Relaxed surfaces of NaKAl2Sb8 (P21/m)

Miller indices refer to the conventional cell with roughly a = 10.3 Å, b = 4.2 Å, c = 17.5 Å, beta = 90.5°. A slab's termination, or an adsorbate's site, needn't be the most stable one. Unless it was free, the lattice is the bulk crystal's, which may come from another functional.

A (101) slab (8 Al, 4 K, 4 Na and 32 Sb atoms), relaxed in r2SCAN+rVV10 with the first 20 atoms held:
48
Lattice="4.2082 0 0 0 20.19 0 0 0 32.108" pbc="T T F"
Sb 3.156 9.493 12.353
Sb 3.156 5.131 12.992
Sb 3.156 16.171 13.351
Sb 3.156 13.349 13.667
Na 1.052 2.653 14.038
Al 1.052 19.27 14.385
Sb 1.052 6.436 14.456
K 1.052 10.752 15.019
Sb 1.052 16.726 15.227
Sb 3.156 0.403 15.39
Sb 1.052 4.695 16.718
Sb 3.156 8.562 16.881
K 3.156 14.536 17.089
Al 3.156 6.018 17.723
Sb 3.156 18.852 17.652
Na 3.156 2.445 18.07
Sb 1.052 11.939 18.441
Sb 1.052 9.116 18.757
Sb 1.052 20.156 19.116
Sb 1.052 15.795 19.755
Sb 3.156 3.356 7.712
K 3.156 9.553 8.352
Sb 3.156 13.473 8.642
Na 3.156 16.871 8.697
Sb 1.052 19.443 8.744
Al 3.156 0.955 8.94
Sb 1.052 6.826 9.467
Sb 1.052 3.975 9.578
Sb 1.052 14.821 10.016
Sb 1.052 10.741 10.827
Al 3.156 7.079 11.116
Sb 3.156 1.45 11.627
Sb 1.052 19.701 11.666
Al 1.052 13.117 12.045
Al 3.156 12.171 20.063
Sb 3.156 5.587 20.442
Sb 1.052 3.648 20.481
Al 1.052 18.209 20.992
Sb 3.156 14.547 21.281
Sb 3.156 10.467 22.092
Sb 3.156 1.123 22.53
Sb 3.156 18.462 22.641
Al 1.052 4.143 23.168
Sb 3.156 5.845 23.364
Na 1.052 8.417 23.411
Sb 1.052 11.815 23.466
K 1.052 15.735 23.756
Sb 1.052 1.742 24.396

A (101) slab (8 Al, 4 K, 4 Na and 32 Sb atoms), relaxed in r2SCAN+rVV10 with the first 20 atoms held:
48
Lattice="4.2082 0 0 0 20.19 0 0 0 32.108" pbc="T T F"
Sb 3.156 9.493 12.353
Sb 3.156 5.131 12.992
Sb 3.156 16.171 13.351
Sb 3.156 13.349 13.667
Na 1.052 2.653 14.038
Al 1.052 19.27 14.385
Sb 1.052 6.436 14.456
K 1.052 10.752 15.019
Sb 1.052 16.726 15.227
Sb 3.156 0.403 15.39
Sb 1.052 4.695 16.718
Sb 3.156 8.562 16.881
K 3.156 14.536 17.089
Al 3.156 6.018 17.723
Sb 3.156 18.852 17.652
Na 3.156 2.445 18.07
Sb 1.052 11.939 18.441
Sb 1.052 9.116 18.757
Sb 1.052 20.156 19.116
Sb 1.052 15.795 19.755
Sb 3.156 3.37 7.713
K 3.156 9.509 8.351
Sb 3.156 13.393 8.712
Sb 1.052 19.463 8.685
Na 3.156 16.94 8.766
Al 3.156 0.959 8.919
Sb 1.052 6.823 9.469
Sb 1.052 3.974 9.583
Sb 1.052 14.813 10.002
Sb 1.052 10.74 10.823
Al 3.156 7.075 11.119
Sb 3.156 1.418 11.615
Sb 1.052 19.666 11.654
Al 1.052 13.111 12.046
Al 3.156 12.176 20.062
Sb 1.052 3.68 20.493
Sb 3.156 5.622 20.454
Al 1.052 18.212 20.989
Sb 3.156 14.547 21.285
Sb 3.156 10.475 22.106
Sb 3.156 1.124 22.525
Sb 3.156 18.465 22.639
Al 1.052 4.139 23.189
Na 1.052 8.347 23.342
Sb 3.156 5.825 23.423
Sb 1.052 11.894 23.396
K 1.052 15.779 23.757
Sb 1.052 1.728 24.395

A (10-1) slab (8 Al, 4 K, 4 Na and 32 Sb atoms), relaxed in r2SCAN+rVV10:
48
Lattice="4.2082 0 0 0 20.48 0 0 0 32.0832" pbc="T T F"
Sb 3.156 6.522 7.805
Sb 1.052 10.668 8.645
K 3.156 13.574 8.711
Al 3.156 8.985 8.897
Sb 3.156 17.427 8.924
Na 3.156 0.531 8.957
Sb 1.052 3.116 9.662
Sb 1.052 5.981 9.694
Sb 1.052 15.929 10.148
Sb 1.052 19.878 11.023
Al 3.156 2.917 11.321
Sb 3.156 8.628 11.593
Sb 1.052 10.563 11.553
Al 1.052 17.543 12.259
Sb 3.156 0.563 12.628
Sb 3.156 14.584 13.179
Sb 3.156 4.73 13.281
Sb 3.156 17.327 13.902
K 1.052 7.371 14.127
Al 1.052 11.377 14.252
Sb 1.052 3.339 14.648
Sb 1.052 13.905 15.012
Na 1.052 19.708 15.124
Sb 3.156 10.036 15.156
Sb 1.052 5.131 16.927
Na 3.156 15.939 16.959
Sb 3.156 1.262 17.071
Sb 3.156 11.827 17.435
Al 3.156 3.789 17.831
K 3.156 7.795 17.957
Sb 1.052 18.319 18.181
Sb 1.052 10.436 18.802
Sb 1.052 0.583 18.904
Sb 1.052 14.604 19.455
Al 3.156 18.104 19.824
Sb 3.156 4.604 20.53
Sb 1.052 6.538 20.49
Al 1.052 12.249 20.762
Sb 3.156 15.768 21.06
Sb 3.156 19.718 21.935
Sb 3.156 9.186 22.389
Sb 3.156 12.05 22.421
Na 1.052 14.636 23.126
Al 1.052 6.181 23.186
Sb 1.052 18.22 23.159
K 1.052 1.592 23.372
Sb 3.156 4.499 23.438
Sb 1.052 8.644 24.278

A (10-1) slab (8 Al, 4 K, 4 Na and 32 Sb atoms), relaxed in r2SCAN+rVV10:
48
Lattice="4.2082 0 0 0 20.48 0 0 0 32.0832" pbc="T T F"
Sb 3.156 6.475 7.811
Sb 1.052 10.6 8.512
Al 3.156 8.958 8.843
Na 3.156 0.627 8.961
Sb 3.156 17.599 8.973
K 3.156 13.328 9.263
Sb 1.052 3.114 9.674
Sb 1.052 5.974 9.708
Sb 1.052 16.018 10.051
Sb 1.052 19.893 11.048
Al 3.156 2.926 11.333
Sb 1.052 10.634 11.513
Sb 3.156 8.698 11.557
Al 1.052 17.538 12.246
Sb 3.156 0.578 12.654
Sb 3.156 14.53 13.179
Sb 3.156 4.766 13.256
Sb 3.156 17.279 13.879
K 1.052 7.396 14.084
Al 1.052 11.317 14.242
Sb 1.052 3.386 14.636
Sb 1.052 13.852 15.007
Na 1.052 19.726 15.129
Sb 3.156 9.998 15.176
Sb 1.052 5.168 16.908
Na 3.156 15.92 16.954
Sb 3.156 1.314 17.076
Sb 3.156 11.781 17.447
Al 3.156 3.85 17.841
K 3.156 7.77 18
Sb 1.052 18.367 18.204
Sb 1.052 10.401 18.827
Sb 1.052 0.636 18.904
Sb 1.052 14.589 19.429
Al 3.156 18.109 19.837
Sb 1.052 6.468 20.527
Sb 3.156 4.532 20.57
Al 1.052 12.24 20.75
Sb 3.156 15.754 21.036
Sb 3.156 19.629 22.032
Sb 3.156 9.192 22.375
Sb 3.156 12.052 22.409
K 1.052 1.839 22.82
Na 1.052 14.54 23.122
Sb 1.052 18.048 23.11
Al 1.052 6.209 23.24
Sb 3.156 4.566 23.571
Sb 1.052 8.691 24.272
